Relaxed structures from a DFT study of a free-standing 0.21 nm thick (001) film of TiSi2 (Fddd); with a the shortest axis and c the longest, 1 atomic layer

They can include metastable forms, forms that only their symmetry keeps from distorting, and reference structures, such as a clean host or a free molecule. Many lattices were held, and may come from another functional.

A film (2 Si and 1 Ti atoms), relaxed in PBEsol:
3
Lattice="4.7607 0 0 -2.3597 4.1347 0 0 0 15" pbc="T T F"
Si 1.166 0.714 7.453
Ti -1.144 2.06 7.471
Si 1.313 3.403 7.451

A film (2 Si and 1 Ti atoms), relaxed in r2SCAN:
3
Lattice="4.7607 0 0 -2.3597 4.1347 0 0 0 15" pbc="T T F"
Si 1.371 0.586 7.5
Ti -1.18 2.067 7.5
Si 1.03 3.548 7.5

A film (2 Si and 1 Ti atoms, net moment 1.9 μB), relaxed in r2SCAN:
3
Lattice="4.7607 0 0 -2.3597 4.1347 0 0 0 15" pbc="T T F"
Si 1.361 0.592 7.5
Ti -1.18 2.067 7.5
Si 1.04 3.543 7.5
